Relaxed surfaces of Ba2B2O5 (P21/c)

Miller indices refer to the conventional cell with roughly a = 4.3 Å, b = 6.5 Å, c = 20.3 Å, beta = 89.4°. A slab's termination, or an adsorbate's site, needn't be the most stable one. Unless it was free, the lattice is the bulk crystal's, which may come from another functional.

A (113) slab (32 B, 32 Ba and 80 O atoms), relaxed in r2SCAN:
144
Lattice="7.8883 0 0 -0.9881 23.1189 0 0 0 28.0004" pbc="T T F"
Ba 1.333 6.714 8.22
O -0.125 4.48 8.586
O 0.432 9.08 8.572
B 0.466 3.366 8.666
O 5.096 12.207 8.652
O 0.993 20.515 8.702
O 1.134 2.317 8.812
O 5.318 22.956 8.79
B 5.239 13.509 8.944
O 1.861 13.588 8.925
O 4.085 0.693 9.013
O 6.442 14.138 9.017
Ba 3.895 10.104 9.148
B 0.845 19.246 9.119
Ba 3.444 21.178 9.112
B 5.419 0.758 9.222
Ba -0.045 11.721 9.238
Ba 0.29 15.944 9.179
O 3.138 5.284 9.35
O 1.865 18.343 9.306
O -0.486 18.76 9.449
B 7.394 8.663 9.513
O 4.159 14.308 9.462
Ba -0.163 22.783 9.577
B 2.743 14.258 9.665
O 6.313 9.455 9.841
O 3.222 7.592 9.917
O 5.863 1.848 10.091
Ba 4.035 17.171 10.068
O 5.204 19.474 10.139
B 3.565 6.286 10.154
O -0.251 7.454 10.189
B 6.555 19.618 10.213
Ba 3.339 2.844 10.392
O 2.367 15.177 10.64
O 2.062 10.711 10.863
O -0.741 20.53 11.038
Ba 7.026 5.012 11.282
O 4.331 5.902 11.304
B 6.395 1.635 11.387
O 7.093 15.984 11.478
O 2.351 0.582 11.574
O 7.042 0.484 11.708
B 2.586 11.538 11.795
O 2.824 21.794 11.807
O 7.336 11.92 11.863
Ba 1.598 8.265 11.961
Ba 5.502 13.877 11.993
O 3.912 11.592 12.118
O 1.503 3.778 12.219
O 6.237 2.674 12.266
B 6.69 16.949 12.348
B 2.265 22.957 12.25
Ba 5.806 9.691 12.439
O 5.27 17.026 12.491
Ba 1.224 19.765 12.484
B 4.561 6.497 12.59
O 1.743 12.381 12.591
O 3.084 17.841 12.584
B 0.329 12.57 12.663
Ba 5.264 21.285 12.739
O 3.976 7.683 12.927
Ba 1.51 15.65 13.049
O 0.946 5.937 13.09
O -0.339 17.687 13.078
B 4.345 17.95 13.089
B 1.528 4.713 13.208
O 5.43 5.819 13.387
Ba 0.79 1.507 13.514
O 3.542 0.379 13.561
O -0.052 13.524 13.562
O -0.074 8.94 13.974
O 4.743 18.834 14.026
O 2.114 4.276 14.439
O 4.72 14.25 14.438
Ba 4.866 3.148 14.487
O -0.761 21.955 14.614
B 3.14 23.062 14.793
B 0.324 9.824 14.911
O 5.007 10.088 14.922
O 3.723 21.837 14.91
Ba 3.158 12.124 14.951
O 0.693 20.091 15.073
Ba 7.293 6.489 15.262
B 4.34 15.205 15.337
O 1.585 9.933 15.417
O 2.926 15.393 15.409
B 0.107 21.277 15.411
Ba 3.445 8.009 15.517
O 7.287 10.748 15.51
Ba 6.751 18.083 15.562
O 7.308 1.981 15.734
B 5.867 10.826 15.653
O 4.153 0.878 15.781
B 2.404 4.817 15.75
O 0.757 16.182 15.882
Ba 7.055 13.898 16.007
Ba 3.07 19.509 16.039
O 5.22 15.854 16.138
O 1.845 5.98 16.194
B 2.082 16.236 16.206
O 6.503 4.171 16.292
O 3.306 4.074 16.427
O 5.464 11.79 16.523
B 7.15 3.02 16.613
O 0.337 21.872 16.696
Ba 5.53 22.762 16.719
O 5.41 7.244 16.962
O 2.607 17.063 17.138
O 2.301 12.597 17.36
Ba 2.317 1.811 17.609
B 6.001 8.156 17.787
O 4.92 20.32 17.811
B 1.104 21.488 17.846
O 7.682 2.807 17.91
O 7.353 8.3 17.861
Ba 0.633 10.603 17.932
O 1.447 20.182 18.084
O 6.243 18.319 18.159
B 1.926 13.517 18.335
Ba 4.832 4.991 18.423
O 0.51 13.466 18.538
B 5.162 19.111 18.488
O 5.154 9.014 18.551
O 2.803 9.431 18.694
O 1.53 22.49 18.651
B 0.238 3.897 18.779
Ba 4.379 11.83 18.821
Ba 4.713 16.053 18.763
Ba 1.224 6.596 18.888
B 3.823 8.528 18.882
Ba 0.773 17.67 18.852
O 1.572 3.962 18.987
O 6.115 13.636 18.983
O 2.808 14.186 19.075
B -0.57 14.265 19.056
O 4.523 2.338 19.188
O 7.239 4.818 19.21
B 5.191 1.289 19.335
O 3.675 7.259 19.298
O -0.427 15.567 19.348
O 5.782 0.175 19.415
O 4.236 18.694 19.429
Ba 3.335 21.061 19.78

A (122) slab (40 B, 40 Ba and 100 O atoms), relaxed in r2SCAN with the first 60 atoms held:
180
Lattice="10.7615 0 0 -3.9655 21.0929 0 0 0 28.4143" pbc="T T F"
O 2.241 16.336 11.889
Ba 2.682 6.731 11.972
Ba 6.198 17.239 12.117
Ba 3.565 1.711 12.21
Ba 1.622 12.245 12.259
O 8.933 4.821 12.352
O 4.288 15.307 12.406
O 9.699 1.56 12.515
O 8.372 7.131 12.541
O 7.718 10.548 12.746
O -2.395 21.062 12.693
O 5.067 5.518 12.924
O 4.137 9.598 12.96
O 1.486 4.568 13.138
O 7.634 15.147 13.191
O 0.832 7.985 13.343
O -0.494 13.556 13.369
O 0.271 10.295 13.532
O 0.951 20.902 13.478
Ba 7.582 2.871 13.625
Ba 5.64 13.405 13.674
Ba -0.959 18.97 13.767
Ba 6.522 8.385 13.912
O 3.535 11.72 13.988
B -2.412 15.972 13.993
O 4.785 18.352 14.025
O 2.997 19.873 13.995
B 0.654 9.116 14.08
B 3.99 10.448 14.106
B -0.176 14.579 14.201
B 2.095 20.966 14.213
B 1.894 4.004 14.308
B 5.23 5.336 14.335
O 2.35 2.732 14.426
O -1.078 15.672 14.419
O -2.866 17.192 14.39
B 4.331 19.573 14.421
Ba -0.638 6.067 14.502
Ba 2.878 16.575 14.647
Ba 0.245 1.047 14.74
Ba -1.698 11.581 14.789
O 5.614 4.157 14.882
O 0.968 14.642 14.936
O 6.379 0.896 15.045
O 5.052 6.467 15.071
O 5.047 20.398 15.224
O 4.399 9.884 15.276
O 1.748 4.854 15.454
O 0.817 8.934 15.49
O 8.928 3.904 15.668
O 4.314 14.483 15.721
O 8.274 7.321 15.874
O 6.947 12.892 15.899
O -2.369 20.238 16.008
O 7.713 9.631 16.062
Ba 4.263 2.207 16.155
Ba 2.32 12.741 16.204
Ba 6.483 18.305 16.297
Ba 3.203 7.721 16.442
O -0.322 19.209 16.525
O 2.458 6.258 8.086
O 5.787 17.085 8.308
O 4.772 1.624 8.419
O 1.728 12.124 8.425
Ba 4.074 4.064 8.489
O 6.092 9.296 8.541
O -2.729 17.662 8.625
Ba 3.39 10.217 8.663
Ba 1.546 14.63 8.718
O 5.808 11.621 8.846
O 3.705 16.029 8.885
B 7.034 16.785 8.92
O 6.673 4.899 8.96
B 1.593 6.325 8.995
B 4.303 0.573 9.129
B 4.579 17.019 9.082
Ba 6.363 19.753 9.068
O 2.891 0.312 9.209
B 6.353 10.448 9.205
O 0.606 1.017 9.398
O 8.785 3.886 9.449
B 0.824 11.758 9.416
B 1.907 1.338 9.458
B 7.904 4.898 9.547
Ba 6.992 2.096 9.643
Ba -0.735 18.617 9.708
O 2.398 2.555 9.889
Ba 5.204 13.74 9.863
O 7.087 15.783 9.856
O 1.127 20.819 9.86
O 0.831 6.348 10.002
Ba 6.036 7.356 9.956
O 0.85 10.496 9.978
O 0.027 12.749 9.983
O 4.489 18.053 10.006
O 8.211 6.035 10.415
O 7.137 10.277 10.451
O 0.254 16.078 10.461
O 4.342 5.14 10.752
O 3.938 8.707 10.811
Ba 0.052 3.487 10.924
O 2.777 14.18 10.938
O 8.256 0.373 11
O 3.78 11.096 11.085
Ba -1.77 14.214 11.055
Ba -0.919 9.191 11.324
B 0.953 16.716 11.424
O -2.651 19.092 11.365
Ba 2.728 19.376 11.384
O 6.979 12.479 11.505
B 3.948 9.862 11.569
B 7.246 11.148 11.585
B 3.126 15.238 11.691
O 6.23 20.402 11.738
B 9.375 0.483 11.767
O 5.627 3.388 11.799
B 5.048 4.618 11.792
B 8.513 5.979 11.808
O 0.531 17.909 11.95
B -3.134 20.236 11.936
B 5.053 15.309 16.478
O 1.388 17.636 16.464
B 8.133 8.473 16.606
B 0.837 9.834 16.622
O 0.258 11.064 16.615
B 7.271 13.969 16.647
O 6.451 15.143 16.676
B -1.207 20.307 16.724
B 9.4 3.304 16.83
B 1.937 4.59 16.845
O 9.667 1.973 16.91
Ba -0.809 16.169 17.031
O 4.57 16.453 17.05
B 0.966 18.829 16.991
Ba 6.804 5.261 17.09
O 2.105 3.356 17.329
Ba 7.655 0.238 17.359
O -2.372 14.079 17.414
O 3.108 0.272 17.476
Ba 5.832 10.965 17.49
O 1.947 5.745 17.603
O 1.543 9.312 17.662
O 9.509 4.175 17.964
O 8.435 8.417 17.999
O 1.665 19.467 17.953
O 5.857 1.703 18.431
O 5.035 3.956 18.437
O 5.054 8.104 18.412
O -2.57 17.492 18.408
Ba -0.151 7.096 18.458
O 3.487 11.897 18.525
Ba 0.681 0.712 18.551
O 0.792 14.726 18.555
O 5.594 19.761 18.559
Ba 2.654 16.927 18.706
Ba -1.108 12.356 18.771
B 8.742 9.554 18.867
B 5.061 2.694 18.998
O 7.861 10.566 18.965
B 3.977 13.114 18.956
O 5.278 13.435 19.017
B -0.468 4.004 19.209
O 2.994 14.14 19.205
B 1.581 13.879 19.285
Ba 6.318 15.792 19.347
B -2.66 18.526 19.332
B 4.291 8.127 19.42
O -0.789 9.553 19.454
B 5.647 18.76 19.495
O -1.786 19.516 19.529
O 0.077 2.831 19.568
Ba 0.373 20.915 19.696
Ba 2.495 4.235 19.751
O 4.648 17.883 19.789
O -0.207 5.156 19.873
Ba 1.811 10.388 19.926
O 4.156 2.328 19.989
O 1.112 12.828 19.995
O 6.894 18.46 20.107
O 3.427 8.194 20.328

A (100) slab (24 B, 24 Ba and 60 O atoms), relaxed in r2SCAN:
108
Lattice="6.6605 0 0 0 20.4028 0 0 0 26.7284" pbc="T T F"
Ba 0.394 5.48 8.057
Ba 2.937 15.681 8.057
Ba 4.348 1.143 8.173
O 2.423 2.996 8.163
Ba 5.643 11.345 8.173
O 0.908 13.197 8.163
O 1.732 0.705 8.296
B 1.481 2.031 8.296
O 4.588 5.731 8.309
O 1.598 10.906 8.296
B 1.85 12.233 8.296
O 5.402 15.932 8.309
O 0.095 2.457 8.487
O 3.235 12.658 8.487
B 3.801 6.763 8.647
B 6.19 16.964 8.647
O 2.464 6.65 8.891
O 4.324 8.08 8.907
O 0.867 16.852 8.891
O 5.667 18.282 8.907
B 6.341 3.044 9.734
B 5.501 8.334 9.65
B 3.65 13.246 9.734
B 4.49 18.535 9.65
O 6.41 7.359 9.905
O 3.581 17.56 9.905
O 5.682 9.633 10.045
O 4.309 19.834 10.045
Ba 1.839 8.994 10.142
Ba 1.491 19.196 10.142
O 5.158 2.583 10.216
O 4.832 12.785 10.216
O 0.412 4.057 10.253
Ba 3.161 4.339 10.342
O 2.919 14.258 10.253
Ba 0.169 14.54 10.342
O 2.061 0.423 12.213
Ba 6.568 5.874 12.179
O 1.27 10.625 12.213
Ba 3.423 16.075 12.179
Ba 4.816 0.923 12.294
Ba 5.175 11.124 12.294
O 2.735 2.702 12.431
O 2.048 7.349 12.358
O 0.595 12.904 12.431
O 1.283 17.551 12.358
O 3.958 5.898 12.506
O 6.032 16.099 12.506
B 1.847 1.701 12.633
B 1.483 11.902 12.633
B 3.335 7.087 12.7
B 6.656 17.288 12.7
O 3.991 8.204 13.317
O 5.999 18.405 13.317
O 0.661 1.874 13.411
O 2.669 12.075 13.411
B 0.004 2.991 14.028
B 3.326 13.192 14.028
B 5.177 8.376 14.096
B 4.814 18.578 14.096
O 0.628 4.18 14.222
O 2.702 14.381 14.222
O 6.065 7.375 14.298
O 3.925 17.577 14.298
O 5.378 2.728 14.37
Ba 1.486 9.155 14.434
O 4.613 12.93 14.37
Ba 1.845 19.356 14.434
Ba 3.237 4.203 14.549
O 5.391 9.654 14.515
Ba 0.093 14.405 14.549
O 4.6 19.856 14.515
Ba 6.491 5.739 16.386
Ba 3.499 15.94 16.386
O 3.742 6.021 16.476
O 1.828 7.494 16.512
O 6.249 16.222 16.476
O 1.502 17.695 16.512
Ba 5.17 1.083 16.587
Ba 4.821 11.284 16.587
O 2.352 0.444 16.683
O 0.979 10.646 16.683
O 3.079 2.718 16.823
O 0.251 12.92 16.823
B 3.011 7.033 16.995
B 0.32 17.234 16.995
B 2.171 1.743 17.078
B 1.159 11.945 17.078
O 0.994 1.997 17.821
O 5.794 3.427 17.838
O 2.336 12.199 17.821
O 4.197 13.629 17.838
B 0.471 3.315 18.081
B 2.86 13.516 18.081
O 3.426 7.621 18.241
O 6.565 17.822 18.241
O 1.258 4.347 18.419
B 4.811 8.046 18.432
O 5.062 9.373 18.432
O 2.072 14.548 18.419
B 5.18 18.247 18.432
O 4.928 19.574 18.432
O 5.753 7.082 18.565
Ba 1.018 8.934 18.555
O 4.238 17.283 18.565
Ba 2.313 19.135 18.555
Ba 3.724 4.598 18.672
Ba 6.267 14.799 18.672

A (10-2) slab (24 B, 24 Ba and 60 O atoms), relaxed in r2SCAN:
108
Lattice="6.6605 0 0 0 22.0079 0 0 0 27.631" pbc="T T F"
Ba 0.439 5.587 8.708
Ba 2.891 16.591 8.708
O 4.372 8.369 8.799
O 5.618 19.372 8.799
B 3.872 7.03 8.908
B 6.119 18.033 8.908
O 4.663 5.944 8.967
O 5.328 16.948 8.967
O 2.517 6.969 9.06
O 0.813 17.973 9.06
O 5.886 10.169 9.194
O 4.105 21.173 9.194
B 5.627 8.841 9.263
B 4.363 19.845 9.263
Ba 1.918 9.549 9.508
Ba 1.412 20.553 9.508
O 2.506 3.128 9.835
O 6.543 7.957 9.769
O 0.824 14.132 9.835
O 3.448 18.961 9.769
B 1.497 2.324 10.218
O 0.147 2.864 10.248
B 1.834 13.328 10.218
O 3.183 13.868 10.248
Ba 4.47 1.403 10.369
Ba 5.521 12.407 10.369
O 1.637 1.027 10.616
O 1.693 12.03 10.616
B 6.439 3.894 11.188
O 0.539 5.015 11.239
B 3.552 14.898 11.188
O 2.791 16.019 11.239
Ba 3.237 5.237 11.26
Ba 0.093 16.241 11.26
O 5.292 3.684 11.871
O 4.698 14.688 11.871
O 2.106 8.817 12.01
O 1.224 19.821 12.01
Ba 6.62 7.351 12.408
B 3.402 8.699 12.421
Ba 3.371 18.355 12.408
B 6.589 19.703 12.421
O 4.048 9.962 12.576
O 5.943 20.966 12.576
O 4.017 7.523 12.677
O 5.973 18.527 12.677
O 4.44 0.729 12.908
O 5.551 11.733 12.908
B 5.278 10.411 13.13
B 4.713 21.415 13.13
Ba 1.749 0.241 13.261
Ba 1.581 11.245 13.261
O 6.138 9.589 13.77
O 3.852 20.593 13.77
O 2.808 4.584 13.861
O 0.522 15.588 13.861
Ba 4.912 2.929 14.37
Ba 5.079 13.933 14.37
B 1.948 3.763 14.501
B 1.383 14.767 14.501
O 2.221 2.44 14.723
O 1.109 13.444 14.723
O 0.687 6.651 14.954
O 2.643 17.655 14.954
O 0.718 4.212 15.055
O 2.613 15.216 15.055
B 0.072 5.475 15.21
Ba 3.29 6.823 15.223
B 3.258 16.479 15.21
Ba 0.04 17.827 15.223
O 5.436 5.357 15.621
O 4.554 16.361 15.621
O 1.962 10.489 15.76
O 1.368 21.493 15.76
Ba 6.568 8.936 16.371
O 3.869 9.158 16.392
B 3.108 10.28 16.443
Ba 3.423 19.94 16.371
O 6.121 20.162 16.392
B 0.222 21.284 16.443
O 5.024 2.143 17.015
O 4.967 13.147 17.015
Ba 2.191 1.766 17.262
Ba 1.14 12.77 17.262
O 6.514 0.305 17.383
B 5.164 0.846 17.413
O 3.477 11.309 17.383
B 4.827 11.85 17.413
O 4.154 0.042 17.796
O 5.837 11.045 17.796
O 3.212 6.217 17.862
O 0.118 17.221 17.862
Ba 5.248 4.625 18.123
Ba 4.742 15.629 18.123
O 2.555 4.005 18.437
B 2.297 5.333 18.368
O 0.775 15.009 18.437
B 1.033 16.337 18.368
O 5.847 7.205 18.571
O 4.144 18.209 18.571
B 0.541 7.144 18.723
O 1.332 8.23 18.664
B 2.789 18.148 18.723
O 1.998 19.234 18.664
O 1.042 5.805 18.832
O 2.288 16.809 18.832
Ba 3.77 8.586 18.923
Ba 6.221 19.59 18.923

A (12-1) slab (32 B, 32 Ba and 80 O atoms), relaxed in r2SCAN with the first 68 atoms held:
144
Lattice="10.7615 0 0 -3.1628 20.5535 0 0 0 28.8058" pbc="T T F"
O 4.152 11.456 12.022
Ba 1.622 15.332 12.038
O 0.297 0.163 12.19
O 1.491 8.15 12.269
B 3.974 12.779 12.288
B -2.412 19.435 12.272
O 8.989 6.657 12.371
Ba -0.92 12.038 12.402
O 8.387 9.008 12.543
O 0.794 3.591 12.569
O -0.494 16.96 12.585
Ba 2.878 20.238 12.657
O -1.078 19.314 12.779
Ba 5.64 16.932 12.924
B -0.176 18.218 12.98
O 4.805 8.205 13.093
O 7.718 13.935 13.116
B 1.938 3.922 13.229
Ba 6.884 5.207 13.285
O 2.84 2.826 13.43
Ba 9.646 1.902 13.552
O 2.257 5.179 13.625
O 0.968 18.548 13.64
O 4.137 13.131 13.666
Ba 2.682 10.101 13.807
O 3.535 15.482 13.838
B 4.174 2.704 13.937
B 8.55 9.36 13.921
O 0.271 13.99 13.94
O 4.628 1.423 14.019
Ba 0.14 6.808 14.172
O 8.372 10.683 14.188
O 4.89 3.767 14.378
B 5.214 8.113 14.388
B 3.99 14.344 14.417
O 4.314 18.69 14.428
O 0.832 11.773 14.618
Ba -1.698 15.649 14.634
O 7.739 0.48 14.787
O 8.933 8.467 14.866
B 0.654 13.096 14.885
B 5.03 19.753 14.869
O 5.669 6.974 14.968
Ba 6.522 12.355 14.999
O 5.067 9.325 15.14
O 8.236 3.908 15.166
O 6.947 17.277 15.181
Ba 2.721 0.001 15.254
O 6.364 19.631 15.376
Ba 2.32 17.249 15.521
B 7.266 18.535 15.577
O 1.486 8.522 15.689
O 4.399 14.252 15.713
B 9.38 4.239 15.826
Ba 3.565 5.525 15.882
O -0.479 3.143 16.026
Ba 6.326 2.219 16.149
O 9.699 5.496 16.221
O -2.352 18.866 16.236
O 0.817 13.448 16.263
Ba -0.638 10.419 16.404
O 0.215 15.799 16.434
B 0.854 3.021 16.533
B 5.23 9.677 16.518
O 7.713 14.307 16.537
O 1.309 1.74 16.615
Ba 7.582 7.125 16.768
O 5.052 11.001 16.784
O -0.271 7.08 8.585
Ba -1.014 9.432 9.152
B 0.793 7.045 9.421
Ba 4.924 14.544 9.673
O 1.282 8.343 9.872
O 6.346 12.489 9.93
O 0.765 16.775 9.882
O 1.255 5.912 9.981
B 0.964 18.113 10.086
O -0.026 19.046 10.069
Ba 9.529 5.241 10.312
O 8.338 11.24 10.267
B 7.64 12.399 10.256
Ba -1.652 16.876 10.288
Ba 6.192 20.124 10.289
O 8.129 7.9 10.504
O 2.283 18.563 10.462
O 3.89 3.336 10.647
O 3.642 16.524 10.61
B 3.484 17.854 10.675
O 8.343 13.538 10.825
B 5.182 3.629 10.924
O 6.051 2.472 11.138
O 5.661 4.882 11.084
O 4.523 18.657 11.11
B 1.107 8.887 11.205
Ba 2.725 1.285 11.272
Ba 6.091 9.943 11.294
O 0.512 10.109 11.26
O 6.894 15.336 11.283
B 7.422 2.404 11.426
Ba 3.306 6.138 11.427
O 3.509 13.68 11.396
O 7.958 1.128 11.472
O 8.216 3.449 11.75
O 7.647 18.41 11.742
B 8.515 7.801 11.795
B 7.582 14.291 11.801
B 1.622 8.166 17.005
B 0.689 14.655 17.011
O 1.557 4.047 17.064
O 0.988 19.007 17.056
O 4.409 0.775 17.334
O 5.695 8.776 17.41
Ba 5.898 16.319 17.379
B 1.782 20.053 17.38
Ba 9.642 0.618 17.534
O 2.311 7.12 17.523
O 8.692 12.347 17.545
Ba 3.113 12.514 17.511
B 8.097 13.569 17.601
O 4.682 3.799 17.695
O 3.543 17.575 17.721
O 3.153 19.984 17.668
B 4.022 18.827 17.882
O 0.861 8.918 17.981
B 5.72 4.602 18.131
O 5.562 5.932 18.196
O 5.314 19.12 18.159
O 6.921 3.893 18.344
O 1.075 14.557 18.302
Ba 3.012 2.332 18.517
Ba 0.094 5.58 18.518
B 1.564 10.058 18.549
O 0.866 11.217 18.539
Ba -0.325 17.216 18.493
O 9.23 3.41 18.737
B 8.241 4.344 18.719
O 7.95 16.544 18.824
O 8.439 5.681 18.924
O 2.858 9.968 18.876
O 7.922 14.113 18.934
Ba 4.28 7.913 19.132
B -2.35 15.411 19.385
Ba -0.544 13.024 19.654
O -1.286 15.377 20.22

A (112) slab (32 B, 32 Ba and 80 O atoms), relaxed in r2SCAN with the first 70 atoms held:
144
Lattice="7.8883 0 0 -3.2525 21.6704 0 0 0 30.8835" pbc="T T F"
O 0.712 12.364 12.142
B -0.084 4.51 12.181
O 1.344 19.076 12.453
O 5.494 10.618 12.587
Ba 6.636 1.364 12.806
B 6.131 9.455 12.866
O 2.094 10.552 12.904
Ba 2.894 2.866 13.005
O 4.445 13.776 13
B 0.94 20.208 13.093
O -0.48 20.386 13.137
O 0.074 5.256 13.394
Ba 5.304 6.258 13.362
O -2.663 21.213 13.39
Ba -0.106 17.059 13.458
O 1.804 21.051 13.71
B -1.353 21.354 13.734
B 4.927 14.769 13.789
O 1.77 15.072 13.814
O -1.136 9.196 14.129
O -1.652 14.909 14.133
Ba 3.679 19.064 14.066
Ba 1.522 8.194 14.162
O 4.053 15.736 14.387
B 2.633 15.914 14.431
O 2.381 0.676 14.524
Ba 3.932 11.586 14.519
O 4.732 3.9 14.619
B 0.695 4.998 14.658
Ba 0.19 13.088 14.718
O 1.332 3.834 14.937
O 2.229 17.046 15.07
B -0.978 9.943 15.343
O 6.114 2.088 15.382
O 3.893 7.2 15.361
B 5.54 3.306 15.54
O 0.668 6.049 15.523
O -1.553 11.161 15.502
O -0.92 17.873 15.813
O 3.23 9.415 15.947
Ba 4.371 0.161 16.166
B 3.866 8.251 16.226
O -0.17 9.349 16.264
Ba 0.629 1.663 16.365
O 2.181 12.573 16.36
B -1.324 19.005 16.453
O -2.744 19.183 16.496
Ba 3.04 5.055 16.722
O 5.698 4.053 16.754
Ba -2.37 15.856 16.818
O 2.961 20.01 16.75
B 2.662 13.566 17.149
O -0.461 19.848 17.07
B 4.271 20.151 17.094
O -0.495 13.868 17.173
Ba 1.415 17.861 17.425
Ba -0.743 6.991 17.521
O 4.488 7.993 17.489
O 3.972 13.706 17.493
O 1.789 14.533 17.747
B 0.369 14.711 17.79
Ba 1.668 10.383 17.878
O -3.136 21.143 17.883
O 2.467 2.697 17.979
B 6.319 3.795 18.017
Ba 5.814 11.885 18.077
O 6.956 2.631 18.297
O -0.035 15.843 18.43
O 3.85 0.885 18.741
B 4.646 8.74 18.703
O 2.963 4.155 8.796
O 0.739 5.062 8.846
B 2.06 5.109 9.12
O 6.585 1.494 9.315
O 1.681 9.188 9.337
Ba 1.099 2.396 9.366
B 6.34 0.225 9.718
Ba 5.302 3.831 9.717
B 1.054 10.285 9.829
O -0.257 10.533 9.869
O 4.027 20.926 9.923
O 2.476 6.224 9.967
O 1.726 21.515 10.036
Ba 0.048 7.382 10.066
Ba 2.494 18.57 10.242
O 2.736 0.634 10.39
O 4.079 16.276 10.427
O -0.528 14.786 10.454
B 4.072 0.803 10.567
O 2.001 11.167 10.58
B -0.394 16.104 10.579
O 0.829 16.717 10.677
Ba 3.799 9.259 10.82
Ba -1.658 20.001 10.817
O -1.483 17.011 10.863
Ba -1.507 12.555 10.985
B 4.985 17.048 11.032
O 4.588 1.855 11.278
B 3.027 6.099 11.259
Ba 2.273 14.515 11.264
O 6.904 5.106 11.352
O 3.725 5.001 11.632
O 4.607 18.16 11.785
O 0.497 3.297 11.947
B 1.565 11.349 11.933
O 6.173 8.39 11.999
O 2.869 7.2 12.072
O 1.692 6.05 18.811
O 6.277 4.859 18.885
O 4.064 9.952 18.936
B 2.997 1.9 18.951
O 4.59 16.76 19.098
O 0.837 8.249 19.252
O 5.546 8.143 19.531
B 1.535 7.15 19.624
O -0.026 11.394 19.606
Ba -0.964 20.404 19.619
Ba 6.068 0.694 19.898
B 4.212 17.871 19.852
O 2.792 17.909 20.02
Ba 0.762 3.99 20.063
Ba 2.967 14.919 20.066
O 0.48 18.202 20.207
O 2.561 2.082 20.303
B 0.49 12.446 20.317
B 1.703 18.815 20.304
O 1.837 20.134 20.43
O 1.825 12.615 20.493
O -2.77 18.643 20.457
Ba -1.185 16.35 20.642
Ba 4.514 5.867 20.817
O -0.417 13.404 20.848
O 2.085 7.025 20.916
O 4.819 2.716 21.015
O 5.17 13.993 20.961
B 3.507 2.964 21.055
Ba -0.74 9.418 21.166
B -1.778 13.025 21.166
O 2.881 4.061 21.547
Ba 3.463 10.853 21.517
O 5.865 11.755 21.568
B 2.502 8.14 21.763
O 3.823 8.187 22.037
O 1.598 9.094 22.087

A (10-2) slab (24 B, 24 Ba and 60 O atoms), relaxed in r2SCAN:
108
Lattice="6.6605 0 0 0 22.0079 0 0 0 27.4051" pbc="T T F"
O 2.954 1.218 8.045
O 0.376 12.221 8.045
B 2.028 0.356 8.53
B 1.303 11.36 8.53
Ba 5.083 10.598 8.604
Ba 4.908 21.602 8.604
O 1.039 10.043 8.726
O 2.291 21.046 8.726
O 0.729 0.804 8.98
O 2.601 11.808 8.98
O 0.781 3.247 9.19
Ba 3.357 3.407 9.218
O 2.549 14.251 9.19
Ba 6.633 14.411 9.218
B 0.138 2.073 9.318
B 3.192 13.077 9.318
O 5.508 1.937 9.784
O 4.483 12.941 9.784
O 4.363 5.816 9.971
O 5.628 16.82 9.971
B 3.626 6.888 10.329
O 4.177 8.221 10.281
B 6.365 17.892 10.329
O 5.814 19.224 10.281
Ba 0.19 5.491 10.471
Ba 3.141 16.495 10.471
O 2.364 6.807 10.82
O 0.967 17.811 10.82
B 5.268 8.645 11.097
O 5.488 9.991 11.085
B 4.722 19.649 11.097
O 4.503 20.995 11.085
Ba 1.614 9.46 11.183
Ba 1.716 20.464 11.183
O 6.062 7.755 11.739
O 3.929 18.759 11.739
O 2.769 3.041 11.763
O 0.561 14.045 11.763
B 1.906 2.158 12.33
B 1.424 13.161 12.33
O 2.153 0.823 12.415
Ba 4.893 1.271 12.37
O 1.177 11.827 12.415
Ba 5.098 12.275 12.37
O 0.699 2.568 12.987
O 0.703 4.997 12.99
O 2.631 13.572 12.987
O 2.628 16.001 12.99
Ba 3.302 5.312 13.077
Ba 0.028 16.316 13.077
B 0.054 3.827 13.212
B 3.276 14.831 13.212
O 5.411 3.74 13.576
O 4.58 14.744 13.576
O 2.08 8.849 13.829
O 1.25 19.853 13.829
B 3.384 8.762 14.194
B 6.606 19.766 14.194
Ba 6.633 7.277 14.328
Ba 3.358 18.281 14.328
O 4.033 7.592 14.415
O 4.029 10.021 14.418
O 5.958 18.596 14.415
O 5.962 21.025 14.418
Ba 1.767 0.314 15.035
O 4.507 0.762 14.99
Ba 1.563 11.317 15.035
O 5.484 11.766 14.99
B 5.237 10.431 15.075
B 4.754 21.435 15.075
O 6.1 9.548 15.642
O 3.891 20.552 15.642
O 2.731 4.833 15.666
O 0.599 15.837 15.666
Ba 4.944 3.129 16.222
Ba 5.047 14.133 16.222
O 2.158 2.598 16.32
B 1.938 3.944 16.308
O 1.173 13.602 16.32
B 1.392 14.947 16.308
O 5.694 5.781 16.585
O 4.297 16.785 16.585
Ba 3.52 7.098 16.935
Ba 6.471 18.102 16.935
O 0.846 4.368 17.124
B 0.295 5.701 17.077
O 2.484 15.372 17.124
B 3.035 16.705 17.077
O 1.033 6.773 17.434
O 2.297 17.777 17.434
O 2.177 10.652 17.621
O 1.153 21.656 17.621
B 3.468 10.516 18.087
B 6.523 21.52 18.087
Ba 0.027 9.182 18.187
O 4.111 9.342 18.215
Ba 3.303 20.186 18.187
O 5.88 20.345 18.215
O 5.932 0.781 18.425
O 4.059 11.785 18.425
O 4.369 2.546 18.679
O 5.622 13.55 18.679
Ba 1.752 1.991 18.801
Ba 1.578 12.994 18.801
B 4.633 1.229 18.875
B 5.358 12.233 18.875
O 3.706 0.367 19.36
O 6.285 11.371 19.36
